Relaxed point defects in Ga3InP4 (I-42m)

Each is one defect in a periodic cell, named by the atoms that it adds and removes. Nearby atoms may have rearranged, and its site needn't be the most stable one. Unless it was free, the lattice is the bulk crystal's, which may come from another functional.

One interstitial H atom (Ga18HIn6P24, charge +1), loosely relaxed in r2SCAN:
49
Lattice="2.7834 -8.3501 -5.5552 2.7834 8.3501 -5.5552 8.3501 -2.7834 5.5552" pbc="T T T"
Ga 5.572 -2.749 -8.355
Ga 8.382 -0.081 -8.221
Ga 5.487 2.81 -8.216
P 4.049 -4.062 -7.048
P 7.017 -1.499 -6.938
P 4.065 1.448 -6.934
In 5.856 -5.272 -5.902
Ga 8.383 -2.782 -5.515
In 5.565 -0.001 -5.516
In 11.137 -0.002 -5.513
Ga 8.358 2.779 -5.536
In 5.569 5.571 -5.523
H 4.938 -6.212 -4.331
P 7.055 -4.093 -4.061
P 12.619 -4.052 -4.1
P 4.088 -1.473 -4.097
P 9.671 -1.461 -4.07
P 7.055 1.456 -4.097
P 4.096 4.099 -4.091
P 3.983 -7.15 -3.894
Ga 8.357 -5.608 -2.759
Ga 5.535 -2.785 -2.761
Ga 2.76 -0.016 -2.787
Ga 5.607 2.786 -2.8
Ga 11.122 2.78 -2.755
Ga 8.354 5.556 -2.758
Ga 11.124 -2.784 -2.747
Ga 8.346 -0.006 -2.739
P 4.287 1.275 -1.487
P 9.804 -9.796 -1.436
P 6.892 -6.897 -1.412
P 9.803 -4.263 -1.435
P 4.244 -4.249 -1.411
P 1.329 -1.326 -1.434
P 6.872 -1.335 -1.43
P 9.812 1.32 -1.42
P 6.891 4.245 -1.424
Ga 11.114 -5.567 0.029
In 8.339 -2.799 0.009
Ga 5.574 -0.015 0.026
Ga 11.108 0.002 0.036
In 8.37 2.8 0.018
P 6.889 1.322 1.442
P 9.813 -6.886 1.481
P 6.883 -4.254 1.469
P 4.253 -1.32 1.477
P 9.797 -1.329 1.46
Ga 8.326 -0.022 2.759
Ga 8.357 -2.77 5.504

One interstitial H atom (Ga18HIn6P24, charge -1), loosely relaxed in r2SCAN:
49
Lattice="2.7834 -8.3501 -5.5552 2.7834 8.3501 -5.5552 8.3501 -2.7834 5.5552" pbc="T T T"
Ga 5.571 0.006 -11.063
Ga 5.511 -2.82 -8.29
Ga 8.334 0.012 -8.315
P 3.998 -4.178 -7.082
P 7.005 -1.466 -6.994
P 4.116 1.481 -7.011
In 5.523 -5.529 -5.608
Ga 8.334 -2.777 -5.551
Ga 2.817 2.8 -5.556
In 5.56 0.009 -5.543
In 11.124 0.028 -5.508
P 4.114 -7.006 -4.094
P 6.998 -4.087 -4.116
P 12.598 -4.093 -4.077
P 4.088 -1.472 -4.125
P 9.648 -1.453 -4.095
P 7.024 1.483 -4.101
P 4.106 4.126 -4.095
Ga 2.798 -5.542 -2.772
Ga 8.327 -5.507 -2.765
Ga 5.561 -2.755 -2.795
Ga 11.111 -2.78 -2.757
Ga 2.817 -0.004 -2.774
Ga 8.337 0.011 -2.771
Ga 5.548 2.785 -2.761
Ga 11.132 2.791 -2.749
P 6.869 -1.293 -1.461
P 6.884 -6.871 -1.431
P 4.253 -4.213 -1.429
P 9.771 -4.205 -1.415
P 1.32 -1.296 -1.429
P 4.243 1.319 -1.432
P 9.806 1.326 -1.423
P 6.868 4.26 -1.448
P 9.764 -9.84 -1.345
Ga 11.134 -5.583 -0.056
Ga 5.565 -5.555 0.009
In 2.79 -2.747 0.031
Ga 5.586 0.02 0.034
In 8.344 2.823 0.008
In 8.3 -2.707 0.076
P 9.926 -1.345 1.428
P 6.827 1.425 1.436
P 9.82 -6.856 1.467
P 6.877 -4.262 1.478
P 4.243 -1.28 1.478
H 7.167 -1.283 1.459
Ga 8.082 -0.278 2.502
Ga 5.577 -2.753 2.79

One interstitial H atom (Ga18HIn6P24, atomic moments summing to 0.5 μB), relaxed in r2SCAN:
49
Lattice="2.7834 -8.3501 -5.5552 2.7834 8.3501 -5.5552 8.3501 -2.7834 5.5552" pbc="T T T"
Ga 5.57 -2.779 -8.328
P 4.104 -4.093 -6.989
P 7.053 -1.468 -6.994
P 4.124 1.459 -7.003
Ga 8.371 -2.792 -5.556
In 5.584 -0.007 -5.556
Ga 2.8 2.781 -5.562
Ga 8.345 2.785 -5.555
In 5.569 5.565 -5.553
In 5.576 -5.562 -5.548
P 4.111 -7.029 -4.11
P 7.033 -4.089 -4.104
P 12.615 -4.079 -4.099
P 4.096 -1.454 -4.112
P 9.675 -1.462 -4.109
P 7.037 1.466 -4.105
P 4.109 4.101 -4.101
Ga 5.571 -8.352 -2.776
Ga 2.794 -5.566 -2.781
Ga 8.333 -5.555 -2.767
Ga 5.563 -2.769 -2.785
Ga 11.14 -2.772 -2.778
Ga 2.782 0.001 -2.774
Ga 8.356 0.001 -2.783
Ga 5.578 2.781 -2.77
Ga 8.357 5.555 -2.766
P 4.253 -4.24 -1.45
P 9.815 -4.239 -1.451
P 9.839 1.313 -1.471
P 9.821 -9.813 -1.448
P 6.88 -6.884 -1.438
P 1.321 -1.321 -1.446
P 6.884 -1.31 -1.448
P 4.243 1.321 -1.445
P 6.906 4.227 -1.43
In 8.359 -8.349 -0.003
Ga 11.13 -5.559 -0.002
In 8.347 -2.779 -0.005
Ga 0.008 0.009 -0.008
Ga 5.553 -0.007 -0.004
In 8.391 2.749 0.033
P 9.826 -6.882 1.443
P 6.886 -4.246 1.441
P 9.821 -1.32 1.439
H 9.568 1.356 1.375
P 4.25 -1.327 1.455
P 6.845 1.321 1.456
Ga 8.359 -5.56 2.76
Ga 8.357 0.023 2.762
